Relaxed structures: AlP0.9375Sb0.0625/GaAs0.875P0.125 on GaP(001)

Each layer is strained to the substrate's lattice, and an alloy is one quasirandom cell.

A superlattice of the two layers (Al24As21Ga24P26Sb), relaxed in r2SCAN:
96
Lattice="7.6863 0 0 0 7.6863 0 0 0 34.0885" pbc="T T T"
Al 7.674 0.003 0.725
Al 3.844 3.848 0.74
Al 7.685 3.839 0.74
Al 3.855 7.681 0.724
P 1.925 3.848 2.113
P 5.761 3.848 2.117
P 1.925 7.681 2.092
P 5.761 7.681 2.115
Al 1.937 1.917 3.471
Al 5.75 1.921 3.48
Al 1.922 5.769 3.493
Al 5.765 5.765 3.502
P 0.002 1.92 4.812
P 3.841 1.92 4.876
P 0.002 5.766 4.877
P 3.841 5.766 4.883
Al 0.001 0.035 6.214
Al 0.002 3.808 6.212
Al 3.843 0.002 6.263
Al 3.842 3.841 6.261
P 1.896 0.033 7.614
P 5.79 0.033 7.614
P 1.896 3.809 7.614
P 5.79 3.809 7.614
Al 1.785 5.765 8.923
Al 5.902 5.766 8.925
Al 1.916 1.921 9.055
Al 5.772 1.92 9.056
P 0.002 1.92 10.445
P 3.842 1.919 10.445
P 0.002 5.767 10.445
Sb 3.842 5.767 10.446
Al 0.005 0.007 11.839
Al 0.001 3.837 11.83
Al 3.839 0.137 11.972
Al 3.843 3.706 11.963
P 1.888 0.026 13.292
P 5.799 0.026 13.272
P 1.888 3.818 13.271
P 5.799 3.818 13.268
Al 1.92 5.754 14.634
Al 5.768 5.764 14.619
Al 1.886 1.934 14.684
Al 5.801 1.923 14.668
P 3.852 1.933 16.004
P 3.852 5.754 15.999
P 7.678 5.754 16.008
P 7.679 1.934 16.072
Ga 3.846 0.001 17.357
Ga 3.885 3.843 17.399
Ga 7.644 3.86 17.425
Ga 7.684 7.672 17.382
As 1.927 3.848 18.833
P 5.759 3.848 18.831
As 1.928 7.683 18.829
As 5.759 7.683 18.831
Ga 5.768 1.966 20.246
Ga 5.758 5.722 20.248
Ga 1.918 1.922 20.288
Ga 1.928 5.765 20.29
As 3.853 1.928 21.727
As 7.676 1.929 21.745
As 3.853 5.759 21.736
As 7.676 5.759 21.725
Ga 3.85 0.003 23.189
Ga 3.843 3.841 23.195
Ga 0 3.856 23.208
Ga 7.678 7.675 23.199
As 1.929 3.854 24.661
As 5.757 3.854 24.662
As 1.927 7.676 24.662
As 5.757 7.675 24.664
Ga 1.921 1.929 26.111
Ga 5.764 1.922 26.102
Ga 5.72 5.764 26.145
Ga 1.966 5.757 26.152
As 3.849 1.929 27.566
As 7.68 1.932 27.569
P 3.849 5.755 27.567
As 7.68 5.755 27.566
Ga 7.643 3.846 29.049
Ga 3.882 3.885 29.006
Ga 3.844 7.642 28.966
Ga 0 7.684 29.008
As 1.93 3.851 30.448
P 5.753 3.851 30.443
As 1.933 7.677 30.449
As 5.754 7.678 30.445
Ga 1.934 1.922 31.901
Ga 5.752 1.965 31.855
Ga 5.765 5.72 31.868
Ga 1.92 5.762 31.916
As 7.674 1.929 33.339
As 3.856 1.929 33.359
As 3.856 5.756 33.353
As 7.673 5.756 33.358
